Relaxed crystal structures

NaCuO (I4/mmm), relaxed in HSE06:
{"group": "I4/mmm", "cell": {"a": 8.861, "c": 4.672}, "sites": [["Na", "8i", 0.3303, 0, 0], ["Cu", "8h", 0.3517, 0.3517, 0], ["O", "8j", 0.2077, 0.5, 0]]}
